Relaxed point defects in LiCd2TlTe4 (I-42m)

Each is one defect in a periodic cell, named by the atoms that it adds and removes. Nearby atoms may have rearranged, and its site needn't be the most stable one. Unless it was free, the lattice is the bulk crystal's, which may come from another functional.

One Te vacancy (Cd12Li6Te23Tl6, charge -2), relaxed in r2SCAN+rVV10:
47
Lattice="3.2417 -9.7251 -6.4885 3.2417 9.7251 -6.4885 9.7251 -3.2417 6.4885" pbc="T T T"
Li 6.534 0.032 -12.538
Cd 6.452 -3.488 -9.729
Cd 10.065 -0.293 -9.425
Cd 6.21 3.587 -9.438
Te 8.084 -1.705 -8.108
Te 4.813 1.575 -8.139
Te 4.851 -4.927 -7.973
Li 3.355 3.316 -6.544
Li 9.775 -3.187 -6.449
Tl 6.485 -0.025 -6.384
Li 9.655 3.153 -6.24
Tl 5.851 -7.114 -5.921
Te 8.043 -4.911 -5.275
Te 11.4 -1.531 -5.018
Te 4.928 4.891 -4.984
Te 4.737 -1.706 -4.851
Te 14.607 -4.898 -4.775
Te 8.072 1.655 -4.716
Cd 9.592 -6.331 -3.48
Cd 6.632 -3.366 -3.466
Cd 12.811 -3.241 -3.338
Cd 9.795 -0.082 -3.263
Cd 3.274 0.14 -3.227
Cd 6.297 3.29 -3.135
Te 7.732 -7.696 -1.782
Te 5.267 -5.218 -1.755
Te 11.329 -4.97 -1.666
Te 8.013 -1.618 -1.676
Te 1.347 -1.154 -1.563
Te 11.419 1.609 -1.628
Te 8.091 4.951 -1.619
Te 4.814 1.624 -1.464
Tl 9.867 -9.558 -0.56
Tl 3.366 -3.146 -0.513
Li 12.995 -6.492 -0.08
Li 6.474 0.011 -0.066
Tl 9.746 -3.21 -0.049
Tl 9.678 3.209 0.013
Te 11.474 -1.499 1.462
Te 11.396 -7.909 1.643
Te 8.065 -4.907 1.551
Te 5.041 -1.589 1.641
Te 8.02 1.51 1.633
Cd 9.847 0.016 3.245
Cd 9.757 -6.317 3.311
Cd 6.648 -3.215 3.312
Te 8.586 -1.919 4.921

One Te vacancy (Cd12Li6Te23Tl6, charge -1, atomic moments summing to 0.6 μB), relaxed in r2SCAN+rVV10:
47
Lattice="3.2417 -9.7251 -6.4885 3.2417 9.7251 -6.4885 9.7251 -3.2417 6.4885" pbc="T T T"
Li 6.511 0.01 -12.873
Cd 6.406 -3.4 -9.734
Cd 10.078 -0.326 -9.38
Cd 6.189 3.62 -9.389
Te 8.089 -1.723 -8.103
Te 4.821 1.576 -8.15
Te 4.872 -4.917 -8.004
Li 3.287 3.235 -6.573
Li 9.658 -3.312 -6.456
Tl 6.528 0.012 -6.395
Li 9.701 3.205 -6.435
Tl 5.8 -7.165 -5.998
Te 7.957 -4.993 -5.18
Te 14.662 -4.824 -4.867
Te 4.783 -1.696 -4.919
Te 11.255 -1.666 -4.941
Te 4.821 4.777 -4.919
Te 8.153 1.725 -4.805
Cd 9.637 -6.363 -3.47
Cd 6.613 -3.32 -3.441
Cd 12.866 -3.284 -3.327
Cd 3.358 0.096 -3.253
Cd 9.756 -0.015 -3.242
Cd 6.391 3.244 -3.135
Te 7.994 -7.881 -1.682
Te 11.334 -4.956 -1.669
Te 8.029 -1.601 -1.674
Te 11.606 -11.436 -1.609
Te 5.082 -4.935 -1.629
Te 1.57 -1.38 -1.587
Te 11.444 1.611 -1.647
Te 8.084 4.975 -1.633
Te 4.822 1.648 -1.498
Li 13.044 -6.454 -0.172
Li 6.5 0.06 -0.153
Tl 9.793 -9.658 -0.091
Tl 3.272 -3.204 -0.058
Tl 9.762 -3.192 -0.04
Tl 9.72 3.252 -0.028
Te 8.068 -4.903 1.545
Te 11.453 -1.526 1.538
Te 8.044 1.553 1.545
Te 11.489 -7.874 1.605
Te 5.048 -1.509 1.588
Cd 9.808 0.094 3.216
Cd 9.766 -6.344 3.265
Cd 6.611 -3.21 3.26

One Cd vacancy (Cd11Li6Te24Tl6, charge -2), relaxed in r2SCAN+rVV10:
47
Lattice="3.2417 -9.7251 -6.4885 3.2417 9.7251 -6.4885 9.7251 -3.2417 6.4885" pbc="T T T"
Cd 9.629 0.021 -9.804
Cd 6.509 -3.252 -9.731
Te 5.068 1.808 -8.364
Te 4.84 -4.821 -8.053
Te 8.148 -1.67 -8.067
Li 3.365 3.142 -6.655
Tl 6.309 0.044 -6.573
Li 9.745 -3.243 -6.527
Tl 6.433 -6.602 -6.382
Li 3.338 -9.59 -6.326
Te 8.19 -4.788 -4.919
Te 4.793 -1.72 -4.875
Te 11.293 -1.686 -4.918
Te 8.132 1.66 -4.948
Te 4.799 4.81 -4.948
Te 14.631 -4.783 -4.848
Te 4.7 -7.892 -4.6
Cd 9.707 -0.006 -3.295
Cd 6.471 3.239 -3.295
Cd 9.725 -6.447 -3.233
Cd 6.437 -3.365 -3.193
Cd 12.991 -3.13 -3.152
Cd 3.217 -0.044 -3.234
Te 4.632 -5.047 -1.892
Te 8.044 -8.058 -1.63
Te 11.448 -4.928 -1.562
Te 8.036 -1.602 -1.628
Te 4.914 1.561 -1.614
Te 11.409 1.558 -1.638
Te 8.072 4.893 -1.624
Te 11.405 -11.365 -1.535
Te 1.517 -1.521 -1.534
Li 6.35 -6.404 -0.176
Tl 3.353 -3.296 -0.112
Tl 9.729 -3.247 0.015
Li 6.481 -0.018 -0.012
Tl 9.77 3.231 0.014
Tl 9.78 -9.55 0.114
Li 12.873 -6.634 0.134
Te 8.019 -4.951 1.573
Te 4.91 -1.568 1.617
Te 11.444 -1.541 1.571
Te 8.052 1.555 1.612
Te 11.524 -8.283 1.906
Cd 9.811 -6.489 3.185
Cd 6.532 -3.209 3.27
Cd 9.751 -0.006 3.277

One Cd vacancy (Cd11Li6Te24Tl6, charge -1, atomic moments summing to 0.6 μB), relaxed in r2SCAN+rVV10:
47
Lattice="3.2417 -9.7251 -6.4885 3.2417 9.7251 -6.4885 9.7251 -3.2417 6.4885" pbc="T T T"
Li 6.502 0.092 -12.84
Cd 6.514 -3.263 -9.735
Cd 9.659 0.034 -9.708
Te 5.146 1.77 -8.438
Te 4.821 -4.805 -8.062
Te 8.141 -1.68 -8.06
Li 3.392 3.139 -6.687
Li 9.748 -3.264 -6.515
Tl 6.322 0.04 -6.548
Tl 6.411 -6.526 -6.369
Te 8.125 1.677 -4.953
Te 4.793 4.791 -4.956
Te 8.175 -4.788 -4.878
Te 14.624 -4.823 -4.865
Te 4.788 -1.698 -4.867
Te 11.306 -1.698 -4.912
Te 4.664 -7.979 -4.639
Cd 9.696 -0.014 -3.315
Cd 6.453 3.225 -3.277
Cd 9.749 -6.452 -3.229
Cd 6.436 -3.324 -3.175
Cd 13.01 -3.162 -3.166
Cd 3.211 -0.012 -3.232
Te 4.589 -4.996 -1.917
Te 11.404 1.538 -1.657
Te 11.41 -11.378 -1.567
Te 8.078 -8.041 -1.589
Te 11.456 -4.918 -1.559
Te 8.033 -1.581 -1.614
Te 4.876 1.578 -1.575
Te 8.063 4.887 -1.632
Te 1.53 -1.523 -1.537
Li 6.338 -6.394 -0.176
Tl 3.34 -3.283 -0.06
Tl 9.739 -3.23 0.008
Li 6.467 -0.007 -0.01
Tl 9.75 3.21 -0.001
Tl 9.813 -9.604 0.126
Li 12.906 -6.594 0.108
Te 8.035 -4.953 1.564
Te 4.898 -1.546 1.635
Te 11.461 -1.526 1.551
Te 8.047 1.546 1.61
Te 11.569 -8.244 1.88
Cd 9.794 -6.488 3.223
Cd 6.524 -3.231 3.26
Cd 9.76 -0.009 3.256

One Tl vacancy (Cd12Li6Te24Tl5, charge -3), relaxed in r2SCAN+rVV10:
47
Lattice="3.2417 -9.7251 -6.4885 3.2417 9.7251 -6.4885 9.7251 -3.2417 6.4885" pbc="T T T"
Li 6.475 -0.001 -12.937
Cd 6.684 -3.165 -9.617
Cd 9.616 -0.169 -9.637
Cd 6.315 3.159 -9.621
Te 4.829 -4.785 -8.107
Te 7.986 -1.494 -7.895
Te 4.99 1.502 -7.903
Li 9.636 -3.171 -6.612
Li 3.32 3.138 -6.594
Tl 6.478 -6.51 -6.478
Tl 6.484 6.401 -6.478
Li 3.346 -3.14 -6.424
Tl 12.913 0.033 -6.446
Li 9.639 3.132 -6.41
Te 4.987 -1.492 -5.065
Te 7.977 1.484 -5.087
Te 8.148 -4.779 -4.884
Te 11.254 -1.695 -4.879
Te 4.787 4.76 -4.861
Te 4.802 -8.154 -4.831
Te 14.656 -4.794 -4.787
Cd 9.633 0.155 -3.375
Cd 6.638 3.129 -3.366
Cd 9.724 -6.455 -3.251
Cd 6.308 -3.164 -3.349
Cd 3.337 -0.168 -3.338
Cd 12.979 3.226 -3.228
Cd 9.714 6.472 -3.246
Cd 13.04 -3.039 -3.129
Te 8.058 -1.58 -1.676
Te 4.9 1.576 -1.654
Te 11.385 -11.386 -1.591
Te 8.027 -8.055 -1.649
Te 4.929 -4.952 -1.627
Te 11.424 -4.901 -1.619
Te 1.577 -1.569 -1.578
Te 11.393 1.538 -1.598
Te 8.033 4.897 -1.604
Li 6.486 -0.01 -0.073
Tl 9.718 -3.215 -0.021
Tl 9.791 3.299 0.025
Te 11.439 -8.023 1.584
Te 8.04 -4.945 1.589
Te 4.912 -1.563 1.588
Te 11.422 -1.582 1.627
Te 8.05 1.567 1.577
Cd 9.745 0.01 3.247

One Tl vacancy (Cd12Li6Te24Tl5, charge -2, atomic moments summing to 0.6 μB), relaxed in r2SCAN+rVV10:
47
Lattice="3.2417 -9.7251 -6.4885 3.2417 9.7251 -6.4885 9.7251 -3.2417 6.4885" pbc="T T T"
Cd 6.606 -3.151 -9.656
Cd 9.652 -0.102 -9.677
Cd 6.381 3.137 -9.639
Te 4.822 -4.763 -8.092
Te 7.92 -1.397 -7.962
Te 5.067 1.391 -7.938
Li 9.612 -3.125 -6.587
Li 3.351 3.098 -6.566
Li 3.247 -9.721 -6.48
Tl 6.495 -6.478 -6.488
Tl 12.944 0.03 -6.46
Tl 6.478 6.427 -6.485
Li 3.352 -3.128 -6.388
Li 9.615 3.115 -6.417
Te 7.948 1.436 -5.052
Te 5.03 -1.441 -5.041
Te 4.818 -8.147 -4.87
Te 8.152 -4.76 -4.88
Te 14.642 -4.795 -4.856
Te 11.275 -1.683 -4.875
Te 4.793 4.776 -4.856
Cd 6.335 -3.152 -3.327
Cd 3.322 -0.148 -3.331
Cd 9.647 0.13 -3.342
Cd 6.594 3.112 -3.344
Cd 9.727 -6.444 -3.241
Cd 13.031 -3.109 -3.163
Cd 12.968 3.217 -3.232
Cd 9.717 6.461 -3.243
Te 11.393 -11.387 -1.603
Te 8.037 -8.045 -1.629
Te 4.924 -4.94 -1.623
Te 11.429 -4.907 -1.594
Te 1.576 -1.572 -1.6
Te 8.06 -1.579 -1.647
Te 11.405 1.52 -1.588
Te 4.887 1.568 -1.635
Te 8.005 4.899 -1.617
Li 6.477 -0.01 -0.055
Tl 9.71 -3.228 -0.006
Tl 9.748 3.268 0.009
Te 11.449 -8.05 1.619
Te 8.027 -4.962 1.593
Te 4.91 -1.567 1.6
Te 11.419 -1.582 1.626
Te 8.034 1.564 1.591
Cd 9.751 0.022 3.25

One interstitial Te atom (Cd12Li6Te25Tl6, charge -2), loosely relaxed in r2SCAN+rVV10:
49
Lattice="3.2417 -9.7251 -6.4885 3.2417 9.7251 -6.4885 9.7251 -3.2417 6.4885" pbc="T T T"
Cd 6.612 -2.959 -10.025
Cd 6.363 3.203 -9.713
Cd 9.75 -0.116 -9.632
Te 8.174 -1.794 -8.005
Te 4.706 1.715 -7.969
Te 4.825 -6.151 -6.853
Li 9.854 -3.341 -6.557
Li 3.496 -3.69 -6.457
Tl 6.474 -0.016 -6.517
Tl 12.949 -0.039 -6.465
Tl 7.373 -7.449 -5.464
Te 15.008 -4.253 -5.138
Te 4.767 -1.756 -5.03
Te 8.231 1.684 -5.043
Te 4.799 4.835 -5
Te 11.291 -1.758 -4.89
Te 8.364 -4.578 -4.751
Te 4.365 -8.653 -4.627
Cd 3.188 0.002 -3.461
Cd 6.535 3.23 -3.367
Cd 13.097 -3.267 -3.268
Cd 6.507 -3.141 -3.31
Cd 9.73 0.027 -3.301
Cd 12.78 3.26 -3.32
Cd 9.842 -6.304 -3.138
Te 14.1 -7.582 -2.496
Te 11.255 -11.307 -1.861
Te 4.915 1.508 -1.938
Te 1.49 -1.519 -1.768
Te 4.897 -4.891 -1.742
Te 8.077 4.894 -1.732
Te 8.098 -8.04 -1.646
Te 8.026 -1.472 -1.626
Te 11.31 1.616 -1.619
Te 11.69 -5.014 -1.495
Li 0.706 0.979 -0.841
Tl 9.799 -3.267 -0.264
Li 6.292 -0.006 -0.253
Li 6.479 -6.454 -0.164
Tl 3.165 -3.214 -0.164
Li 12.815 0.069 -0.001
Tl 9.862 3.49 0.247
Te 7.629 1.818 1.235
Te 8.019 -4.879 1.417
Te 4.838 -1.546 1.455
Te 11.227 -1.513 1.533
Te 11.32 -8.026 1.631
Cd 9.235 0.119 2.737
Cd 6.386 -3.278 3.07

One interstitial Te atom (Cd12Li6Te25Tl6, charge -1, atomic moments summing to 0.6 μB), loosely relaxed in r2SCAN+rVV10:
49
Lattice="3.2417 -9.7251 -6.4885 3.2417 9.7251 -6.4885 9.7251 -3.2417 6.4885" pbc="T T T"
Cd 6.61 -2.92 -10.059
Cd 6.4 3.192 -9.735
Cd 9.742 -0.118 -9.609
Te 8.137 -1.781 -8.002
Te 4.712 1.702 -8.021
Te 4.764 -6.051 -6.918
Li 3.447 -3.615 -6.465
Li 9.798 -3.325 -6.525
Tl 6.455 0.009 -6.508
Tl 12.948 -0.048 -6.47
Tl 7.246 -7.216 -5.725
Te 14.884 -4.367 -5.22
Te 4.763 -1.742 -4.998
Te 8.197 1.695 -4.989
Te 4.808 4.841 -4.973
Te 11.28 -1.746 -4.873
Te 4.512 -8.564 -4.678
Te 8.369 -4.642 -4.685
Cd 3.126 -0.048 -3.419
Cd 13.093 -3.301 -3.303
Cd 6.456 -3.175 -3.285
Cd 9.711 0.022 -3.284
Cd 6.493 3.24 -3.322
Cd 12.804 3.253 -3.31
Cd 9.881 -6.405 -3.11
Te 14.066 -7.498 -2.547
Te 4.968 1.393 -1.887
Te 11.277 -11.324 -1.838
Te 4.887 -4.91 -1.703
Te 1.462 -1.539 -1.701
Te 8.044 4.948 -1.735
Te 8.086 -8.049 -1.636
Te 8.042 -1.531 -1.633
Te 11.326 1.599 -1.603
Te 11.682 -5.013 -1.501
Li 0.784 1.036 -0.89
Tl 9.807 -3.294 -0.232
Li 6.4 -0.044 -0.182
Li 6.47 -6.473 -0.126
Tl 3.197 -3.201 -0.13
Li 12.861 0.049 0.015
Tl 9.821 3.474 0.061
Te 7.732 1.815 1.237
Te 8.024 -4.896 1.439
Te 4.857 -1.511 1.49
Te 11.261 -1.526 1.544
Te 11.316 -8.041 1.636
Cd 9.283 0.083 2.764
Cd 6.417 -3.261 3.057

One interstitial Tl atom (Cd12Li6Te24Tl7, charge +3), relaxed in r2SCAN+rVV10:
49
Lattice="3.2417 -9.7251 -6.4885 3.2417 9.7251 -6.4885 9.7251 -3.2417 6.4885" pbc="T T T"
Cd 6.745 -3.299 -9.736
Cd 9.731 -0.047 -9.683
Te 4.96 -4.926 -8.091
Te 4.863 1.722 -8.074
Te 8.164 -1.662 -8.028
Li 9.732 -3.255 -6.53
Li 3.275 -3.201 -6.51
Li 9.706 3.201 -6.53
Tl 6.478 0.022 -6.441
Tl 6.671 -6.78 -6.185
Te 11.27 -1.653 -5.003
Te 4.836 4.763 -4.988
Te 14.581 -4.883 -4.857
Te 8.112 -4.71 -4.937
Te 4.781 -1.661 -4.895
Te 8.183 1.682 -4.884
Te 4.731 -8.206 -4.766
Cd 12.941 -2.971 -3.252
Cd 9.769 -0.002 -3.315
Cd 6.482 3.246 -3.316
Cd 3.237 -6.372 -3.209
Cd 9.518 -6.379 -3.228
Cd 6.4 -3.229 -3.234
Cd 3.208 -0.082 -3.195
Tl 12.964 -6.489 -3.108
Te 8.072 -1.55 -1.671
Te 11.49 1.503 -1.69
Te 4.918 1.574 -1.655
Te 7.981 4.947 -1.66
Te 11.349 -11.455 -1.558
Te 8.041 -8.052 -1.603
Te 4.951 -4.909 -1.565
Te 11.294 -4.744 -1.629
Te 1.536 -1.589 -1.549
Tl 9.739 3.214 -0.344
Li 6.418 -0.079 -0.128
Li 0.083 0.078 -0.053
Tl 9.754 -9.659 0.005
Tl 3.296 -3.217 0.005
Li 12.969 -0.019 -0.04
Tl 9.424 -3.037 0.305
Te 11.457 -8.004 1.549
Te 7.97 -5.007 1.646
Te 11.475 -1.597 1.577
Te 4.938 -1.512 1.6
Te 8.102 1.61 1.629
Cd 9.804 -6.473 3.209
Cd 6.445 -3.224 3.219
Cd 9.79 -0.23 3.314

Te in place of one Li atom (Cd12Li5Te25Tl6, charge +1), loosely relaxed in r2SCAN+rVV10:
48
Lattice="3.2417 -9.7251 -6.4885 3.2417 9.7251 -6.4885 9.7251 -3.2417 6.4885" pbc="T T T"
Cd 6.502 -3.252 -9.736
Cd 9.756 0.009 -9.675
Cd 6.319 3.339 -9.716
Te 4.759 -4.782 -8.132
Te 8.142 -1.662 -8.115
Te 4.78 1.686 -8.079
Tl 6.569 -6.317 -6.612
Li 9.757 -3.216 -6.575
Tl 6.47 -0.016 -6.492
Li 9.746 3.232 -6.366
Tl 6.761 6.25 -6.413
Te 3.881 9.047 -6.065
Te 11.217 -1.59 -4.972
Te 8.204 -4.702 -4.941
Te 4.774 -1.674 -4.894
Te 8.114 1.68 -4.891
Te 4.763 4.817 -4.949
Te 4.953 -7.955 -4.792
Te 14.369 -4.979 -4.783
Cd 3.297 0.165 -3.351
Cd 9.699 -6.411 -3.276
Cd 6.48 -3.223 -3.264
Cd 12.843 -3.056 -3.265
Cd 9.659 -0.01 -3.255
Cd 12.816 3.207 -3.31
Cd 6.417 3.252 -3.298
Te 1.935 -1.893 -1.828
Te 5.067 -5.096 -1.681
Te 8.018 4.937 -1.698
Te 7.976 -7.894 -1.618
Te 11.418 -4.884 -1.643
Te 8.023 -1.577 -1.589
Te 11.358 1.539 -1.604
Te 4.937 1.575 -1.581
Te 11.412 -11.374 -1.371
Tl 9.643 -9.604 -0.104
Tl 9.509 3.119 -0.12
Li 12.954 -6.45 -0.026
Tl 9.741 -3.246 -0.014
Li 6.459 -0.044 -0.001
Li 12.926 -0.015 -0.018
Te 11.351 -7.972 1.562
Te 8.005 -4.819 1.636
Te 4.929 -1.551 1.644
Te 11.33 -1.491 1.608
Te 7.949 1.512 1.644
Cd 9.605 -0.053 3.328
Cd 6.565 -3.099 3.358

Te in place of one Li atom (Cd12Li5Te25Tl6, charge -1), relaxed in r2SCAN+rVV10:
48
Lattice="3.2417 -9.7251 -6.4885 3.2417 9.7251 -6.4885 9.7251 -3.2417 6.4885" pbc="T T T"
Cd 6.868 -3.167 -9.935
Te 5.02 -4.657 -8.204
Te 8.283 -1.599 -8.082
Te 4.894 1.757 -8.143
Li 3.315 -3.211 -6.601
Li 9.818 -3.182 -6.503
Tl 6.498 -0.007 -6.514
Tl 6.435 -6.362 -6.364
Te 2.975 8.259 -5.733
Te 4.721 -8.311 -5.193
Te 8.224 1.694 -4.957
Te 4.873 4.617 -5.04
Te 8.309 -4.687 -4.89
Te 4.817 -1.649 -4.902
Te 11.266 -1.502 -4.946
Te 13.684 -5.362 -4.22
Cd 3.338 -6.566 -3.472
Cd 6.425 -9.623 -3.391
Cd 6.589 -3.173 -3.279
Cd 3.4 0.18 -3.268
Cd 6.551 3.215 -3.308
Cd 9.76 -6.419 -3.222
Cd 9.778 0.138 -3.198
Cd 12.769 -2.938 -3.136
Te 5.015 -4.989 -1.778
Te 8.022 -8.009 -1.674
Te 1.77 -1.519 -1.677
Te 8.021 5.029 -1.726
Te 8.069 -1.466 -1.595
Te 4.991 1.696 -1.557
Te 11.568 -11.4 -1.465
Te 11.33 -4.795 -1.492
Te 11.374 1.752 -1.543
Tl 9.793 -9.643 -0.113
Li 6.525 -6.442 -0.054
Tl 3.313 -3.382 -0.112
Li 6.307 -0.109 -0.058
Li 12.88 -0.02 -0.128
Tl 9.285 3.11 -0.05
Tl 9.657 -3.157 0.101
Te 11.442 -7.974 1.563
Te 4.862 -1.657 1.61
Te 11.402 -1.474 1.632
Te 8.012 -4.897 1.652
Te 7.796 1.332 1.671
Cd 9.802 -6.386 3.256
Cd 6.627 -3.083 3.311
Cd 9.749 0.113 3.346

Te in place of one Li atom (Cd12Li5Te25Tl6, charge +2, atomic moments summing to 0.6 μB), relaxed in r2SCAN+rVV10:
48
Lattice="3.2417 -9.7251 -6.4885 3.2417 9.7251 -6.4885 9.7251 -3.2417 6.4885" pbc="T T T"
Cd 6.458 3.241 -9.752
Cd 6.651 -3.278 -9.678
Te 4.837 -4.745 -8.096
Te 8.18 -1.62 -8.07
Te 4.84 1.71 -8.065
Li 9.751 -3.22 -6.564
Tl 6.582 -6.369 -6.535
Li 3.256 -3.208 -6.517
Tl 6.456 -0.011 -6.437
Li 9.737 3.238 -6.432
Tl 12.768 0.27 -6.333
Tl 6.727 6.262 -6.333
Te 4.849 -8.085 -4.952
Te 8.218 -4.716 -4.897
Te 4.78 -1.691 -4.859
Te 11.245 -1.663 -4.927
Te 8.162 1.675 -4.889
Te 4.797 4.747 -4.909
Te 14.391 -5.037 -4.714
Cd 6.451 -9.716 -3.271
Cd 9.736 -6.413 -3.26
Cd 3.327 0.117 -3.266
Cd 6.49 3.22 -3.252
Cd 6.516 -3.204 -3.237
Cd 12.888 -3.065 -3.162
Cd 9.693 -0.01 -3.246
Cd 12.938 3.248 -3.235
Te 7.975 -7.942 -1.674
Te 5.018 -5.008 -1.664
Te 1.869 -1.789 -1.66
Te 11.193 -11.12 -1.639
Te 11.427 -4.898 -1.611
Te 8.062 -1.561 -1.573
Te 11.415 1.537 -1.613
Te 4.97 1.576 -1.553
Te 8.053 4.92 -1.623
Te 12.597 6.085 -0.294
Tl 9.531 3.031 -0.117
Tl 9.741 -3.244 0.001
Li 6.467 -0.062 -0.009
Li 12.952 -0.023 -0.023
Te 11.435 -7.975 1.614
Te 8.066 -4.906 1.621
Te 4.945 -1.554 1.642
Te 11.419 -1.555 1.599
Te 7.963 1.478 1.662
Cd 6.504 -3.26 3.246
Cd 9.832 0.054 3.223

Te in place of one Tl atom (Cd12Li6Te25Tl5, charge +1), loosely relaxed in r2SCAN+rVV10:
48
Lattice="3.2417 -9.7251 -6.4885 3.2417 9.7251 -6.4885 9.7251 -3.2417 6.4885" pbc="T T T"
Cd 6.461 -3.281 -9.763
Te 8.267 -1.747 -8.164
Te 4.743 1.747 -8.153
Te 4.808 -4.805 -8.084
Tl 6.475 -6.476 -6.471
Li 9.764 -3.302 -6.475
Te 6.48 -0.019 -6.509
Tl 6.488 6.491 -6.473
Te 4.787 -8.186 -4.908
Te 8.17 -4.807 -4.883
Te 14.66 -4.804 -4.894
Te 11.297 -1.687 -4.912
Te 4.803 4.787 -4.904
Te 4.746 -1.715 -4.797
Te 8.193 1.702 -4.819
Cd 6.542 -9.669 -3.294
Cd 3.284 -6.449 -3.294
Cd 12.933 -3.289 -3.28
Cd 9.738 -6.481 -3.239
Cd 6.526 -3.286 -3.2
Cd 9.769 -0.067 -3.207
Cd 3.17 0.056 -3.193
Cd 6.417 3.257 -3.193
Te 11.418 -11.404 -1.603
Te 8.061 -8.039 -1.595
Te 4.911 -4.928 -1.59
Te 11.398 -4.916 -1.586
Te 1.555 -1.593 -1.603
Te 8.039 -1.564 -1.585
Te 4.906 1.546 -1.568
Te 11.389 1.578 -1.612
Te 8.062 4.908 -1.628
Tl 9.746 -9.725 -0.012
Li 6.497 -6.482 -0.023
Li 12.953 -6.501 -0.023
Tl 9.712 -3.248 0.018
Li 6.487 -0.004 0.002
Li 12.927 0.033 0.01
Tl 9.708 3.236 0.017
Te 11.4 -8.036 1.602
Te 8.03 -4.93 1.601
Te 4.939 -1.569 1.602
Te 11.392 -1.548 1.593
Te 8.033 1.554 1.606
Cd 9.712 -6.483 3.232
Cd 6.504 -3.233 3.248
Cd 9.72 0.01 3.246
Li 9.722 -3.257 6.461

Te in place of one Tl atom (Cd12Li6Te25Tl5, charge +2, atomic moments summing to 0.6 μB), relaxed in r2SCAN+rVV10:
48
Lattice="3.2417 -9.7251 -6.4885 3.2417 9.7251 -6.4885 9.7251 -3.2417 6.4885" pbc="T T T"
Cd 6.4 -3.288 -9.774
Te 4.798 -4.813 -8.072
Te 8.206 -1.693 -8.15
Te 4.81 1.669 -8.145
Tl 6.48 -6.469 -6.467
Li 9.775 -3.292 -6.47
Te 6.484 -0.028 -6.486
Te 4.792 -8.198 -4.927
Te 8.18 -4.804 -4.889
Te 14.666 -4.797 -4.931
Te 11.325 -1.683 -4.896
Te 4.788 4.816 -4.906
Te 4.777 -1.67 -4.808
Te 8.16 1.674 -4.827
Cd 6.555 -9.62 -3.288
Cd 3.335 -6.45 -3.306
Cd 12.914 -3.354 -3.29
Cd 12.937 3.247 -3.262
Cd 9.734 -6.48 -3.236
Cd 6.564 -3.29 -3.196
Cd 9.771 -0.101 -3.188
Cd 3.171 0.138 -3.192
Cd 6.384 3.285 -3.189
Te 1.587 -1.588 -1.657
Te 11.432 -11.412 -1.608
Te 8.075 -8.037 -1.571
Te 4.907 -4.896 -1.595
Te 11.394 -4.939 -1.564
Te 8.025 -1.56 -1.561
Te 11.379 1.577 -1.623
Te 8.071 4.903 -1.642
Te 4.925 1.558 -1.55
Li 6.478 -6.483 -0.052
Tl 9.775 -9.733 -0.022
Li 12.957 -6.515 -0.009
Tl 9.699 -3.266 0.018
Tl 3.238 -3.206 0.013
Li 6.471 -0.01 0.033
Li 12.933 0.02 -0.003
Tl 9.693 3.22 0.026
Te 11.398 -8.057 1.634
Te 8.008 -4.948 1.591
Te 4.914 -1.578 1.638
Te 11.373 -1.538 1.571
Te 8.021 1.556 1.613
Cd 6.522 -3.236 3.248
Cd 9.714 0.016 3.242
Li 9.747 -3.271 6.427

Li in place of one Te atom (Cd12Li7Te23Tl6, charge +1), relaxed in r2SCAN+rVV10:
48
Lattice="3.2417 -9.7251 -6.4885 3.2417 9.7251 -6.4885 9.7251 -3.2417 6.4885" pbc="T T T"
Cd 6.402 -3.434 -9.77
Li 6.405 -0.127 -9.651
Cd 10.191 -0.346 -9.369
Cd 6.184 3.712 -9.406
Te 4.888 1.585 -8.176
Te 8.082 -1.645 -8.13
Te 4.944 -4.884 -7.949
Li 3.36 -3.167 -6.682
Li 9.628 -3.332 -6.47
Tl 6.468 6.506 -6.471
Tl 6.57 0.061 -6.225
Tl 5.822 -7.153 -5.934
Te 7.977 -4.97 -5.085
Te 11.253 -1.619 -4.988
Te 14.628 -4.85 -4.929
Te 4.81 -1.677 -4.888
Te 4.832 4.76 -4.947
Te 8.234 1.832 -4.817
Cd 9.727 -6.292 -3.427
Cd 12.843 -3.258 -3.373
Cd 6.674 -3.24 -3.386
Cd 3.45 0.146 -3.207
Cd 9.794 0.061 -3.247
Cd 6.425 3.274 -3.12
Te 11.474 -11.294 -1.691
Te 1.687 -1.513 -1.683
Te 8.096 -1.519 -1.663
Te 11.508 1.641 -1.66
Te 8.105 5.035 -1.653
Te 8.171 -7.951 -1.639
Te 11.388 -4.877 -1.636
Te 5.022 -4.8 -1.611
Te 4.853 1.728 -1.459
Li 12.744 6.243 -0.32
Li 6.528 0.107 -0.168
Li 6.506 -6.481 -0.072
Li 12.982 -0.04 -0.082
Tl 9.616 3.156 -0.146
Tl 9.79 -9.707 -0.022
Tl 9.803 -3.114 -0.022
Te 11.47 -7.936 1.488
Te 8.088 -4.869 1.491
Te 5.002 -1.509 1.49
Te 11.477 -1.513 1.624
Te 8.051 1.566 1.582
Cd 9.772 -6.362 3.155
Cd 6.586 -3.192 3.158
Cd 9.877 0.196 3.245
